Relaxed surfaces of ZnCr2O4 (Fd-3m)

Miller indices refer to the conventional cell with roughly a = 8.3 Å. A slab's termination, or an adsorbate's site, needn't be the most stable one. Unless it was free, the lattice is the bulk crystal's, which may come from another functional.

A (311) slab (40 Cr, 80 O and 20 Zn atoms), relaxed in r2SCAN with the first 48 atoms held:
140
Lattice="10.2029 0 0 -3.4478 11.2549 0 0 0 26.7979" pbc="T T F"
Cr 7.687 0.738 11.586
Cr 5.963 6.366 11.586
O 8.61 2.413 12.149
O 7.66 5.489 12.145
O 6.886 8.041 12.149
O 5.936 11.117 12.145
O 2.723 5.382 12.193
O 0.999 11.01 12.193
O 3.517 2.555 12.357
O 1.793 8.183 12.357
Zn 0.871 4.836 12.536
Zn -0.853 10.463 12.536
Cr 0.042 1.518 12.843
Cr -1.682 7.146 12.843
Cr 5.13 1.501 12.854
Cr 4.275 4.33 12.859
Cr 3.406 7.129 12.854
Cr 2.551 9.957 12.859
Zn 7.678 3.812 13.162
Zn 5.955 9.439 13.162
O 6.765 0.475 13.334
O 5.041 6.102 13.334
O 5.826 3.257 13.492
O 4.102 8.885 13.492
O 1.655 0.596 13.555
O 0.89 3.166 13.565
O -0.069 6.223 13.555
O -0.834 8.793 13.565
Cr 2.586 2.269 14.09
Cr 0.862 7.896 14.09
O 4.282 1.393 14.649
O 2.558 7.02 14.649
O 9.549 1.286 14.697
O 3.508 3.944 14.653
O 7.825 6.913 14.697
O 1.784 9.572 14.653
O 8.619 4.086 14.861
O 6.895 9.714 14.861
Zn 7.696 0.739 15.04
Zn 5.972 6.367 15.04
Cr 5.143 3.049 15.348
Cr 3.42 8.677 15.348
Cr 0.897 0.233 15.363
Cr 0.028 3.032 15.358
Cr -0.827 5.861 15.363
Cr -1.696 8.66 15.358
Zn 2.577 5.342 15.666
Zn 0.853 10.97 15.666
O 7.134 5.215 7.029
O 5.41 10.843 7.029
O 2.767 2.342 7.227
O 1.043 7.969 7.227
O 1.853 5.142 7.414
O 0.129 10.769 7.414
Zn 1.06 1.917 7.818
Zn -0.664 7.545 7.818
Cr 4.209 1.295 7.941
Cr 3.37 4.02 7.935
Cr 8.412 4.318 7.854
Cr 2.485 6.923 7.94
Cr 1.646 9.648 7.935
Cr 6.688 9.945 7.853
Zn 7.699 0.318 8.248
Zn 5.975 5.946 8.247
O 4.993 3.029 8.305
O 3.269 8.656 8.305
O 5.838 0.205 8.479
O -0.151 3.197 8.486
O 4.115 5.833 8.479
O -1.875 8.824 8.486
O 0.936 0.17 8.584
O -0.787 5.797 8.584
Cr 0.87 4.84 9.054
Cr -0.854 10.467 9.054
O 3.505 0.88 9.676
O 2.547 3.945 9.664
O 7.78 3.864 9.655
O 1.781 6.507 9.676
O 6.056 9.491 9.656
O 0.823 9.572 9.664
O 8.603 1.02 9.84
O 6.879 6.647 9.84
Zn 5.908 3.257 9.98
Zn 4.184 8.884 9.98
Cr 9.336 2.809 10.332
Cr 7.612 8.437 10.332
Cr -1.703 5.604 10.369
Cr 3.432 5.614 10.355
Cr -3.427 11.232 10.369
Cr 1.708 11.242 10.355
Zn 2.566 2.274 10.714
Zn 0.842 7.901 10.714
O -0.082 4.563 10.82
O -1.806 10.191 10.82
O 0.701 1.74 10.958
O 5.037 4.691 11.035
O -1.022 7.368 10.958
O 3.313 10.319 11.035
O 5.993 1.628 11.055
O 4.269 7.255 11.055
O 1.672 1.995 15.824
O -0.052 7.622 15.824
O 6.752 2.13 16.031
O 5.99 4.704 16.046
O 0.724 4.782 15.965
O 5.028 7.758 16.031
O 4.266 10.331 16.046
O -1 10.41 15.965
Cr 7.666 3.816 16.627
Cr 5.942 9.443 16.627
O -0.825 2.924 17.139
O -2.548 8.551 17.139
O 4.454 2.809 17.19
O -1.554 5.484 17.173
O 2.73 8.436 17.19
O -3.278 11.112 17.173
O 5.228 0.023 17.356
O 3.504 5.651 17.356
Zn 2.647 2.112 17.624
Zn 0.923 7.74 17.624
Cr 6.089 1.805 17.813
Cr 0.147 4.573 17.786
Cr 4.365 7.432 17.813
Cr -1.577 10.201 17.786
Zn 9.198 1.173 17.882
Cr 5.138 4.576 17.945
Zn 7.474 6.8 17.882
Cr 3.414 10.203 17.945
O 6.754 3.534 18.291
O 5.03 9.161 18.291
O 7.506 0.725 18.439
O 1.566 3.52 18.448
O 5.782 6.352 18.439
O -0.158 9.148 18.448
O 2.702 0.438 18.567
O 0.978 6.065 18.567
Cr 2.606 4.969 18.885
Cr 0.882 10.596 18.885
O 4.111 4.476 19.579
O 2.388 10.103 19.579

A (100) slab (32 Cr, 64 O and 16 Zn atoms), relaxed in r2SCAN:
112
Lattice="8.3019 0 0 0 8.3019 0 0 0 30.9699" pbc="T T F"
Zn 1.033 7.27 7.853
O 0.153 2.166 8.103
O 1.923 4.063 8.103
O 4.234 6.39 8.106
O 6.143 8.14 8.106
O 2.256 0.176 8.23
O 8.121 6.053 8.23
Cr 4.28 0.019 8.307
O 4.02 1.963 8.334
Cr 2.081 2.194 8.299
Cr 8.297 4.035 8.299
O 6.358 4.265 8.334
Cr 6.097 6.208 8.307
Zn 7.217 1.087 9.099
Zn 3.16 5.142 9.099
O 4.059 0.087 10.21
O 2.175 2 10.209
Cr 4.186 2.086 10.249
Cr 6.191 4.142 10.249
O 8.203 4.228 10.209
O 6.319 6.141 10.21
Cr 2.083 0.03 10.299
Cr 8.295 6.198 10.299
O 1.981 6.335 10.327
O 0.095 8.195 10.326
O 6.157 2.16 10.378
O 4.22 4.068 10.378
Zn 1.038 3.114 11.347
Zn 5.189 7.265 11.348
O 0.081 6.319 12.248
O 1.995 8.211 12.248
Cr 0.006 0.012 12.338
O 4.242 2.176 12.269
O 6.136 4.051 12.269
Cr 2.07 6.215 12.338
Cr 6.217 2.069 12.353
Cr 4.161 4.158 12.353
O 6.328 0.083 12.46
O 8.21 1.985 12.462
O 2.168 4.242 12.462
O 4.049 6.145 12.46
Zn 3.124 1.049 13.402
Zn 7.254 5.178 13.402
O 8.213 0.08 14.326
O 6.324 1.989 14.349
O 4.054 4.238 14.349
O 2.165 6.147 14.326
Cr 6.222 0.009 14.442
Cr 0.009 2.064 14.444
Cr 2.067 4.163 14.444
Cr 4.155 6.218 14.442
O 1.993 2.173 14.542
O 0.083 4.054 14.542
O 6.14 6.32 14.541
O 4.237 8.209 14.541
Zn 5.189 3.113 15.485
Zn 1.038 7.264 15.484
O 0.087 2.169 16.429
O 1.989 4.057 16.429
O 4.234 6.323 16.427
O 6.144 8.205 16.427
Cr 4.16 0.012 16.526
Cr 2.071 2.067 16.527
Cr 0.004 4.159 16.527
Cr 6.218 6.214 16.526
O 2.173 0.086 16.621
O 4.062 1.996 16.644
O 6.316 4.23 16.644
O 8.205 6.14 16.621
Zn 7.275 1.026 17.568
Zn 3.103 5.199 17.568
O 4.059 0.09 18.508
O 2.177 1.993 18.509
O 8.2 4.232 18.509
O 6.319 6.135 18.508
Cr 2.066 0.006 18.616
Cr 4.157 2.063 18.632
Cr 6.22 4.162 18.632
Cr 0.01 6.219 18.616
O 6.146 2.167 18.722
O 4.232 4.059 18.722
O 1.985 6.326 18.701
O 0.091 8.201 18.701
Zn 1.038 3.113 19.621
Zn 5.189 7.263 19.623
O 4.246 2.182 20.644
O 6.132 4.042 20.643
O 0.069 6.309 20.592
O 2.006 8.218 20.592
Cr 6.234 2.045 20.67
Cr 4.144 4.18 20.67
Cr 2.04 6.235 20.721
Cr 0.035 8.291 20.721
O 6.326 0.076 20.761
O 8.21 1.988 20.76
O 2.168 4.236 20.76
O 4.052 6.149 20.761
Zn 3.066 0.988 21.871
Zn 7.311 5.235 21.871
O 8.171 0.112 22.636
O 2.207 6.112 22.636
O 6.407 1.899 22.74
Cr 0.129 2.056 22.663
Cr 1.946 4.169 22.663
O 3.97 4.324 22.739
Cr 4.146 6.343 22.671
Cr 6.232 8.183 22.67
O 1.992 2.237 22.864
O 0.083 3.988 22.864
O 6.074 6.315 22.867
O 4.303 8.212 22.867
Zn 5.184 3.107 23.117

A (311) slab (40 Cr, 80 O and 20 Zn atoms, net moment 2 μB), relaxed in r2SCAN:
140
Lattice="10.2029 0 0 -3.4478 11.2549 0 0 0 26.8014" pbc="T T F"
Cr 6.017 0.389 7.386
O 6.903 1.929 7.748
O 6.186 5.06 7.737
O 4.189 10.705 7.692
O 1.006 4.895 7.815
O 5.393 7.706 7.753
O -0.702 10.477 7.802
O 1.815 2.073 7.96
O 0.091 7.672 7.982
Cr 3.369 0.994 8.413
Zn -0.702 4.444 8.396
Cr 6.521 6.6 8.385
Zn -2.403 9.983 8.39
Cr 8.442 1.017 8.462
Cr 2.465 3.841 8.499
Cr 1.646 6.563 8.515
Cr 0.685 9.38 8.489
Zn 5.932 3.419 8.647
Zn 4.255 8.964 8.618
O 3.218 5.562 8.905
O 1.561 11.196 8.862
O 4.111 2.773 9.034
O 2.383 8.39 9.017
O 10.097 0.089 9.085
O 9.344 2.669 9.102
O 8.361 5.774 9.114
O 7.632 8.237 9.128
Cr 0.864 1.766 9.613
Cr -0.882 7.39 9.647
O 2.52 0.894 10.245
O 1.761 3.435 10.239
O 6.048 6.409 10.242
O 0.822 6.519 10.248
O 7.805 0.788 10.251
O 0.059 9.085 10.261
O 6.885 3.591 10.414
O 5.156 9.226 10.413
Zn 4.172 5.838 10.524
Zn 5.942 0.232 10.608
Cr 3.422 2.545 10.891
Cr 8.493 2.545 10.915
Cr 7.617 5.372 10.911
Cr 6.754 8.15 10.906
Cr 1.719 8.181 10.893
Cr 5.914 10.984 10.925
Zn 0.851 4.839 11.269
Zn -0.889 10.498 11.27
O -0.09 1.505 11.391
O -1.819 7.13 11.41
O -1.015 4.301 11.538
O -2.738 9.909 11.539
O 5.026 1.62 11.612
O 4.259 4.196 11.627
O 3.309 7.253 11.615
O 2.542 9.83 11.621
Cr 5.955 3.306 12.136
Cr 4.24 8.927 12.137
O 7.653 2.426 12.706
O 6.875 4.974 12.716
O 1.002 7.95 12.749
O 5.926 8.054 12.714
O 5.156 10.606 12.715
O 2.723 2.321 12.755
O 1.797 5.122 12.933
O 0.074 10.75 12.934
Zn 0.867 1.77 13.085
Zn -0.856 7.398 13.091
Cr 4.268 1.269 13.43
Cr 3.404 4.065 13.423
Cr 8.517 4.083 13.405
Cr 2.553 6.893 13.419
Cr 1.682 9.696 13.417
Cr 6.795 9.71 13.407
Zn 7.684 0.755 13.74
Zn 5.953 6.375 13.736
O 5.037 3.038 13.889
O 3.313 8.667 13.887
O 0.895 0.101 14.123
O 5.825 0.196 14.064
O -0.067 3.163 14.109
O -0.835 5.729 14.126
O 4.098 5.824 14.07
O -1.792 8.789 14.116
Cr 0.862 4.828 14.665
Cr -0.863 10.465 14.667
O 3.508 0.885 15.226
O 2.56 3.959 15.224
O 1.783 6.512 15.219
O 0.838 9.589 15.213
O 7.832 3.843 15.268
O 6.107 9.483 15.269
O 8.651 1.029 15.417
O 6.904 6.654 15.431
Zn 5.97 3.309 15.565
Zn 4.257 8.918 15.56
Cr -0.801 2.798 15.931
Cr -1.689 5.591 15.919
Cr 3.402 5.614 15.928
Cr -2.543 8.43 15.921
Cr -3.396 11.232 15.929
Cr 1.681 11.244 15.92
Zn 0.882 7.921 16.211
Zn 2.646 2.304 16.322
O -0.058 4.575 16.396
O -1.772 10.188 16.399
O -0.984 7.352 16.544
O 6.015 1.641 16.601
O 0.763 1.731 16.56
O 5.043 4.702 16.603
O 4.263 7.276 16.632
O 3.318 10.316 16.585
Cr 7.724 0.748 17.176
Cr 5.966 6.366 17.195
O 8.656 2.379 17.72
O 7.673 5.484 17.731
O 6.908 8.043 17.735
O 5.955 11.153 17.721
O 2.731 5.383 17.797
O 1.019 10.999 17.804
O 3.626 2.592 17.927
O 1.869 8.221 17.904
Zn 0.886 4.76 18.169
Zn -0.868 10.449 18.194
Cr 5.178 1.558 18.333
Cr 0.311 1.566 18.424
Zn 7.515 3.708 18.445
Cr 4.351 4.312 18.356
Cr -1.596 7.166 18.351
Cr 3.497 7.154 18.422
Cr 2.704 10.02 18.364
Zn 5.797 9.413 18.464
O 6.76 0.485 18.848
O 5.021 6.104 18.868
O 1.457 0.473 19.044
O 5.805 3.245 19.019
O 4.095 8.895 19.042
O 0.659 3.104 19.061
O -0.109 6.196 19.07
O -0.864 8.721 19.121
Cr 0.797 7.762 19.349

A (310) slab (32 Cr, 64 O and 16 Zn atoms, net moment 0.5 μB), relaxed in r2SCAN with the first 42 atoms held:
112
Lattice="8.3449 0 0 0 13.1265 0 0 0 24.304" pbc="T T F"
O 2.187 6.5 10.375
O 6.158 13.077 10.369
Zn 5.216 3.282 10.485
Cr 4.172 6.574 10.479
Zn 3.129 9.845 10.485
Cr 4.172 13.116 10.49
O 2.187 0.063 10.594
O 6.158 6.613 10.601
O 0.101 2.078 11.078
Cr 6.259 8.527 11.13
O 8.244 8.648 11.092
O 4.072 1.853 11.191
Cr 2.086 1.974 11.152
O 4.273 8.423 11.204
O 1.985 3.888 11.681
O 6.36 10.438 11.688
Zn 7.302 0.656 11.797
Cr 0 3.927 11.803
Zn 1.043 7.22 11.797
Cr 0 10.512 11.792
O 6.36 4.001 11.907
O 1.985 10.551 11.913
O 4.273 6.016 12.391
Cr 2.086 12.465 12.443
O 4.072 12.586 12.404
O 8.244 5.791 12.503
Cr 6.259 5.912 12.464
O 0.101 12.361 12.517
O 2.187 1.25 13.001
O 6.158 7.826 12.994
Cr 4.172 1.323 13.105
Zn 3.129 4.594 13.11
Cr 4.172 7.865 13.115
Zn 5.216 11.157 13.11
O 6.158 1.362 13.226
O 2.187 7.939 13.219
O 8.244 3.398 13.717
O 0.101 9.954 13.703
O 4.273 3.172 13.829
Cr 6.259 3.276 13.756
O 4.072 9.729 13.816
Cr 2.086 9.85 13.777
O 4.384 3.477 7.157
O 3.951 10.046 7.154
O 8.065 3.136 7.261
O 0.316 9.715 7.298
Cr 6.379 3.561 7.425
Cr 1.992 10.137 7.415
O 6.071 5.347 7.759
O 2.258 11.895 7.774
Cr 4.179 5.201 7.943
Cr 4.178 11.79 7.936
O 2.227 5.343 8.006
O 6.105 11.876 8.013
Zn 3.417 2.197 8.086
Zn 4.936 8.756 8.081
O 8.181 0.753 8.543
O 4.292 0.554 8.569
Cr 6.339 0.576 8.572
Cr 2.011 7.136 8.593
O 4.053 7.131 8.56
O 0.158 7.299 8.56
O 2.023 9.124 9.044
O 6.329 2.536 9.058
Cr 8.341 2.594 9.071
Zn 7.33 5.922 9.102
Cr 0.008 9.128 9.084
Zn 0.999 12.515 9.118
O 2 2.655 9.279
O 6.354 9.236 9.265
Cr 2.046 4.584 9.775
O 4.065 4.711 9.802
Cr 6.303 11.16 9.802
O 4.278 11.262 9.781
O 0.085 4.469 9.906
O 8.265 11.028 9.885
O 1.982 11.755 14.339
O 6.358 5.176 14.351
Cr 0 5.255 14.377
Zn 7.256 8.574 14.444
Cr 8.339 11.792 14.39
Zn 1.093 2.014 14.453
O 1.987 5.338 14.525
O 6.355 11.909 14.514
O 4.284 0.791 15.045
O 8.27 0.553 15.123
Cr 6.277 0.679 15.144
O 0.067 7.127 15.139
Cr 2.068 7.243 15.129
O 4.059 7.367 15.063
Cr 4.254 9.271 15.647
O 6.117 2.604 15.678
Cr 4.099 2.68 15.659
O 2.228 9.168 15.687
Zn 5.11 6.001 15.849
Zn 3.207 12.576 15.834
O 2.225 2.724 15.852
O 6.123 9.264 15.853
O 0.176 4.579 16.297
Cr 2.147 4.61 16.291
O 8.155 11.131 16.306
Cr 6.173 11.153 16.264
O 4.055 4.433 16.408
O 4.267 11.013 16.413
Zn 6.638 4.079 16.696
Zn 1.695 10.637 16.713
Cr 8.271 6.368 16.903
O 1.868 6.482 16.91
Cr 0.053 12.939 16.889
O 6.453 13.01 16.912
O 1.86 12.467 17.244
O 6.462 5.898 17.252

A (311) slab (40 Cr, 80 O and 20 Zn atoms), relaxed in r2SCAN with the first 46 atoms held:
140
Lattice="10.2029 0 0 -3.4478 11.2549 0 0 0 26.2426" pbc="T T F"
O 0.725 1.726 10.991
O -0.999 7.354 10.991
O 5.991 1.635 11.064
O 5.032 4.692 11.054
O 4.267 7.263 11.064
O 3.308 10.32 11.054
Cr 7.687 0.738 11.59
Cr 5.963 6.366 11.59
O 7.66 5.489 12.149
O 5.936 11.117 12.149
O 8.61 2.413 12.152
O 2.723 5.382 12.196
O 6.886 8.041 12.152
O 0.999 11.01 12.196
O 3.517 2.555 12.361
O 1.793 8.183 12.361
Zn 0.871 4.836 12.539
Zn -0.853 10.463 12.539
Cr 0.042 1.518 12.847
Cr -1.682 7.146 12.847
Cr 5.13 1.501 12.857
Cr 4.275 4.33 12.862
Cr 3.406 7.129 12.857
Cr 2.551 9.957 12.862
Zn 7.678 3.812 13.165
Zn 5.955 9.439 13.165
O 6.765 0.475 13.337
O 5.041 6.102 13.337
O 5.826 3.257 13.495
O 4.102 8.885 13.495
O 1.655 0.596 13.559
O 0.89 3.166 13.569
O -0.069 6.223 13.559
O -0.834 8.793 13.569
Cr 2.586 2.269 14.094
Cr 0.862 7.896 14.094
O 9.549 1.286 14.7
O 4.282 1.393 14.653
O 3.508 3.944 14.656
O 7.825 6.913 14.7
O 2.558 7.02 14.653
O 1.784 9.572 14.656
O 8.619 4.086 14.865
O 6.895 9.714 14.865
Zn 7.696 0.739 15.043
Zn 5.972 6.367 15.043
O 7.878 2.47 7.238
O 7.098 5.084 7.246
O 6.154 8.098 7.238
O 5.374 10.712 7.246
O 2.714 2.32 7.287
O 0.99 7.947 7.287
O 1.835 5.128 7.421
O 0.112 10.755 7.421
Zn 1 1.808 7.827
Cr 8.23 3.996 7.847
Zn -0.724 7.435 7.827
Cr 6.506 9.624 7.847
Cr 4.191 1.275 7.94
Cr 3.354 4.011 7.942
Cr 2.467 6.903 7.94
Cr 1.63 9.639 7.942
Zn 7.688 0.758 8.093
Zn 5.964 6.386 8.093
O 4.937 3 8.338
O 3.214 8.628 8.338
O 5.845 0.2 8.474
O -0.115 3.189 8.542
O 4.121 5.827 8.474
O -1.839 8.817 8.542
O 0.868 0.041 8.556
O -0.856 5.668 8.556
Cr 0.853 4.827 9.051
Cr -0.87 10.454 9.051
O 3.5 0.87 9.686
O 7.781 3.84 9.697
O 2.549 3.959 9.684
O 1.776 6.498 9.686
O 6.057 9.467 9.697
O 0.825 9.587 9.684
O 8.616 1.026 9.876
Zn 5.89 3.277 9.946
O 6.892 6.653 9.876
Zn 4.166 8.905 9.946
Cr -0.84 2.804 10.345
Cr -1.705 5.588 10.341
Cr 3.441 5.619 10.323
Cr -2.564 8.431 10.345
Cr -3.429 11.216 10.341
Cr 1.717 11.247 10.323
Zn 2.578 2.278 10.67
Zn 0.854 7.905 10.67
O -0.082 4.563 10.853
O -1.806 10.19 10.853
Cr 0.034 3.026 15.346
Cr -1.689 8.654 15.346
Cr 0.904 0.238 15.35
Cr 5.126 3.05 15.351
Cr -0.82 5.865 15.35
Cr 3.402 8.678 15.351
Zn 2.601 5.352 15.635
Zn 0.877 10.979 15.635
O 1.665 2 15.847
O -0.059 7.627 15.847
O 0.738 4.784 15.986
O -0.986 10.412 15.986
O 6.757 2.134 16.054
O 5.983 4.709 16.084
O 5.033 7.761 16.054
O 4.259 10.337 16.083
Cr 7.691 3.812 16.619
Cr 5.968 9.439 16.619
O 4.463 2.815 17.245
O -0.819 2.923 17.161
O -1.568 5.472 17.174
O 2.739 8.443 17.244
O -2.542 8.55 17.161
O -3.292 11.1 17.174
O 5.307 0.035 17.337
O 3.583 5.662 17.337
Zn 2.589 2.191 17.617
Zn 0.865 7.819 17.617
Cr 6.114 1.819 17.826
Cr 0.135 4.586 17.794
Cr 4.391 7.446 17.826
Cr -1.588 10.213 17.794
Zn 9.206 1.172 17.885
Cr 5.194 4.589 17.87
Zn 7.482 6.799 17.885
Cr 3.47 10.216 17.87
O 6.754 3.551 18.322
O 5.03 9.179 18.322
O 7.515 0.697 18.502
O 1.589 3.592 18.536
O 5.791 6.325 18.502
O -0.135 9.219 18.536
O 2.598 0.506 18.566
O 0.874 6.133 18.566
Cr 2.547 5.162 18.808
Cr 0.823 10.79 18.808

A (310) slab (32 Cr, 64 O and 16 Zn atoms), relaxed in r2SCAN:
112
Lattice="8.3449 0 0 0 13.1265 0 0 0 24.9074" pbc="T T F"
O 4.437 3.582 7.17
O 8.014 3.22 7.266
Cr 6.388 3.76 7.499
O 2.279 11.86 7.674
O 6.041 5.674 7.777
Cr 4.097 5.271 7.984
O 2.191 5.361 8.042
O 6.018 11.897 7.993
Cr 3.967 11.963 8.017
Zn 3.447 2.293 8.087
Zn 5.825 7.637 8.285
O 8.161 0.738 8.53
O 0.055 7.378 8.508
O 4.278 0.635 8.581
Cr 6.314 0.563 8.584
O 3.978 7.167 8.604
Cr 1.978 7.209 8.67
O 6.323 2.571 9.042
Zn 1.028 12.452 8.971
Cr 8.328 2.568 9.059
O 1.934 9.07 9.106
Zn 7.456 5.869 9.243
O 6.388 9.179 9.23
O 1.987 2.662 9.252
Cr 0.07 9.127 9.287
Cr 6.243 11.143 9.743
Cr 2.057 4.572 9.812
O 4.065 4.715 9.818
O 8.236 11.031 9.834
O 4.244 11.247 9.79
O 0.102 4.426 9.916
O 2.147 6.482 10.439
Zn 3.084 9.807 10.438
O 6.114 13.048 10.384
Zn 5.239 3.265 10.525
Cr 4.129 6.583 10.524
Cr 4.132 13.117 10.496
O 2.162 0.048 10.576
O 6.13 6.622 10.588
Cr 2.055 1.958 11.126
O 0.088 2.073 11.065
O 8.227 8.639 11.126
O 4.051 1.856 11.172
O 4.255 8.421 11.236
Cr 6.237 8.531 11.151
O 6.354 10.431 11.646
O 1.97 3.864 11.696
Zn 7.292 0.674 11.779
Cr 8.335 3.899 11.811
Cr 8.332 10.529 11.758
O 6.345 4.006 11.928
Zn 1.027 7.221 11.885
O 1.972 10.545 11.908
O 4.251 6.013 12.409
Cr 2.064 12.464 12.415
O 4.046 12.595 12.398
O 8.219 5.782 12.509
Cr 6.237 5.913 12.492
O 0.079 12.364 12.499
O 2.173 1.244 12.98
O 6.145 7.832 13
Zn 5.199 11.156 13.023
Cr 4.162 1.352 13.096
Zn 3.12 4.576 13.128
Cr 4.16 7.848 13.15
O 6.143 1.386 13.211
O 2.182 7.946 13.261
O 8.224 3.395 13.736
O 0.082 9.956 13.672
O 4.261 3.178 13.842
Cr 6.227 3.292 13.782
O 4.054 9.738 13.782
Cr 2.065 9.846 13.757
O 6.335 5.202 14.331
O 1.957 11.755 14.319
Zn 1.067 1.986 14.383
Cr 8.305 5.26 14.411
Cr 8.302 11.794 14.383
O 1.942 5.329 14.524
Zn 7.256 8.57 14.47
O 6.32 11.895 14.468
O 4.274 0.824 14.992
O 8.238 0.536 15.089
Cr 6.23 0.678 15.095
O 0.072 7.13 15.118
O 4.064 7.346 15.073
Cr 2.071 7.235 15.164
Cr 4.243 9.25 15.62
O 6.16 2.589 15.656
O 2.215 9.198 15.678
Zn 3.284 12.508 15.665
Cr 4.155 2.683 15.848
O 6.107 9.307 15.802
O 2.151 2.68 15.865
Zn 5.2 5.925 15.936
Cr 6.151 11.168 16.238
O 0.106 4.615 16.326
Cr 2.141 4.688 16.324
O 8.151 11.21 16.304
O 3.988 4.512 16.377
O 4.227 10.999 16.4
Zn 1.653 10.74 16.623
Zn 7.619 2.957 16.82
Cr 8.139 6.414 16.89
O 1.845 6.48 16.915
O 6.363 13.016 16.865
Cr 8.269 13.106 16.923
O 1.868 12.703 17.131
O 6.451 6.517 17.233
Cr 2.216 1.491 17.408
O 3.842 2.03 17.641
O 0.264 1.668 17.737

A (211) slab (32 Cr, 64 O and 16 Zn atoms, net moment 2.9 μB), relaxed in r2SCAN with the first 44 atoms held:
112
Lattice="5.8703 0 0 0 14.4042 0 0 0 27.9022" pbc="T T F"
Cr 4.403 4.837 11.407
Cr 1.468 4.857 11.393
O 1.342 8.513 11.478
O 4.529 8.5 11.487
O 2.928 3.695 12.095
O 0.008 10.692 12.241
Cr 2.923 0.05 12.251
Zn 0 1.85 12.251
O 0.008 3.812 12.26
Cr 0.012 7.252 12.251
Zn 0 12.653 12.251
O 2.928 10.809 12.406
O 1.342 5.991 13.023
O 4.529 6.003 13.014
Cr 1.468 9.647 13.108
Cr 4.403 9.666 13.094
O 1.594 13.31 13.187
O 4.277 13.322 13.179
O 5.863 8.505 13.796
O 2.943 1.097 13.942
Zn 2.935 3.059 13.951
Cr 5.858 4.859 13.951
Zn 2.935 6.66 13.951
O 2.943 8.622 13.96
Cr 2.947 12.062 13.951
O 5.863 1.214 14.106
O 1.594 10.813 14.715
O 4.277 10.801 14.723
Cr 1.468 0.072 14.794
Cr 4.403 0.052 14.808
O 1.342 3.728 14.879
O 4.529 3.715 14.888
O 2.928 13.314 15.496
O 0.008 5.907 15.642
Cr 0.012 2.467 15.652
Zn 0 7.869 15.652
Cr 2.923 9.669 15.652
Zn 0 11.47 15.652
O 0.008 13.431 15.661
O 2.928 6.024 15.807
O 1.342 1.206 16.424
O 4.529 1.219 16.415
Cr 1.468 4.862 16.509
Cr 4.403 4.882 16.495
O 2.956 10.589 7.133
O 5.858 10.76 7.34
Cr 2.881 7.078 7.485
Zn 2.951 12.448 7.505
O 1.575 5.908 7.938
O 4.237 5.904 7.905
Cr 1.468 9.743 8.011
Cr 4.419 9.763 8.029
O 1.4 13.199 8.159
O 4.496 13.21 8.204
O 2.919 8.492 8.653
Zn 5.829 6.598 8.818
O 0.005 8.584 8.805
Cr 0.021 12.119 8.802
O 5.856 1.074 8.94
Cr 2.924 4.877 8.9
O 2.925 1.186 9.059
Zn 0 2.861 9.222
Cr 1.46 0.038 9.647
Cr 4.4 0.051 9.634
O 1.34 10.754 9.64
O 4.51 10.757 9.641
O 1.605 3.718 9.775
O 4.264 3.734 9.762
O 5.867 13.278 10.4
Cr 2.948 2.387 10.54
O 2.945 5.897 10.517
Cr 5.858 9.639 10.542
Zn 2.935 7.885 10.579
Zn 2.921 11.504 10.572
O 2.942 13.418 10.582
O 5.86 6.003 10.697
O 1.592 1.202 11.334
O 4.279 1.186 11.336
O 1.58 8.536 16.592
O 4.289 8.548 16.579
O 5.86 3.731 17.178
Cr 5.86 0.104 17.346
Zn 2.945 12.683 17.313
Zn 2.936 1.838 17.418
O 2.942 3.815 17.356
Cr 2.948 7.292 17.372
O 2.949 10.72 17.356
O 0 10.827 17.535
O 1.657 6.016 18.121
O 4.226 6.008 18.134
Cr 4.385 9.648 18.21
Cr 1.496 9.675 18.215
O 4.536 13.314 18.286
O 1.357 13.352 18.27
Zn 0.007 6.677 18.708
O 2.927 8.549 18.857
O 0.027 1.158 19.043
Zn 5.862 3.136 19.108
Cr 2.929 4.605 19.104
O 0.003 8.568 19.093
Cr 0.047 12.116 19.087
O 2.952 1.167 19.196
Cr 1.525 0.065 19.832
Cr 4.392 0.074 19.818
O 1.547 3.973 19.86
O 4.3 3.957 19.863
O 4.526 10.824 19.875
O 1.411 10.853 19.866
Zn 2.958 11.783 20.398
O 0.012 13.4 20.529
Cr 5.803 9.678 20.665
O 2.965 13.577 20.765

A (111) slab (24 Cr, 48 O and 12 Zn atoms), relaxed in r2SCAN:
84
Lattice="5.8703 0 0 0 10.2029 0 0 0 28.684" pbc="T T F"
Cr 5.854 1.716 7.282
Zn 0.006 5.166 8.181
Zn 2.944 10.126 8.206
O 1.397 0.977 8.343
O 4.494 0.975 8.345
O 0.015 3.258 8.314
O 2.921 8.351 8.444
O 2.922 3.443 8.549
O 1.581 6.017 8.539
O 4.295 5.988 8.493
O 5.869 8.552 8.542
Cr 4.364 2.617 9.544
Cr 2.946 5.157 9.481
Cr 1.47 7.664 9.474
Cr 4.399 7.659 9.496
Cr 0.022 10.191 9.545
Cr 1.509 2.604 9.562
O 5.863 1.737 10.549
O 2.93 6.826 10.576
O 2.944 1.884 10.698
O 1.583 4.21 10.686
O 4.267 4.204 10.69
O 0.015 7 10.701
O 1.352 9.309 10.674
O 4.529 9.333 10.667
Zn 2.939 0.018 11.375
Zn 5.862 5.167 11.357
Cr 5.861 8.544 11.926
Cr 2.915 3.452 11.952
Zn 5.865 1.748 12.516
Zn 2.935 6.853 12.516
O 1.588 2.678 13.206
O 4.273 2.69 13.192
O 2.939 4.999 13.186
O 1.341 7.792 13.189
O 4.529 7.787 13.199
O 0.007 10.102 13.182
O 2.926 0.064 13.312
O 5.857 5.163 13.308
Cr 2.945 1.758 14.348
Cr 1.463 4.316 14.332
Cr 0.009 6.861 14.336
Cr 4.401 9.419 14.333
Cr 4.399 4.304 14.353
Cr 1.466 9.403 14.352
O 2.922 3.457 15.376
O 5.861 8.556 15.373
O 1.594 0.833 15.486
O 4.276 0.827 15.495
O 0.004 3.621 15.498
O 1.338 5.929 15.492
O 4.523 5.942 15.478
O 2.942 8.72 15.503
Zn 0 1.767 16.169
Zn 2.93 6.872 16.169
Cr 5.85 5.167 16.733
Cr 2.925 0.076 16.759
Zn 2.927 3.452 17.328
Zn 0.004 8.601 17.31
O 2.95 1.62 17.983
O 1.332 4.416 17.995
O 4.518 4.41 17.999
O 0.009 6.736 17.987
O 1.594 9.49 18.018
O 4.288 9.513 18.011
O 5.865 1.793 18.109
O 2.928 6.882 18.136
Cr 1.429 6.003 19.141
Cr 4.445 6.016 19.122
Cr 2.957 8.632 19.139
Cr 1.464 0.96 19.189
Cr 4.406 0.956 19.211
Cr 0.011 3.462 19.203
O 2.934 0.067 20.143
O 4.516 2.603 20.145
O 5.857 5.177 20.135
O 5.856 0.269 20.241
O 1.36 2.632 20.191
O 1.559 7.645 20.34
O 4.332 7.643 20.342
O 2.95 5.362 20.371
Zn 2.942 3.454 20.504
Zn 0.009 8.696 20.479
Cr 2.92 6.904 21.403
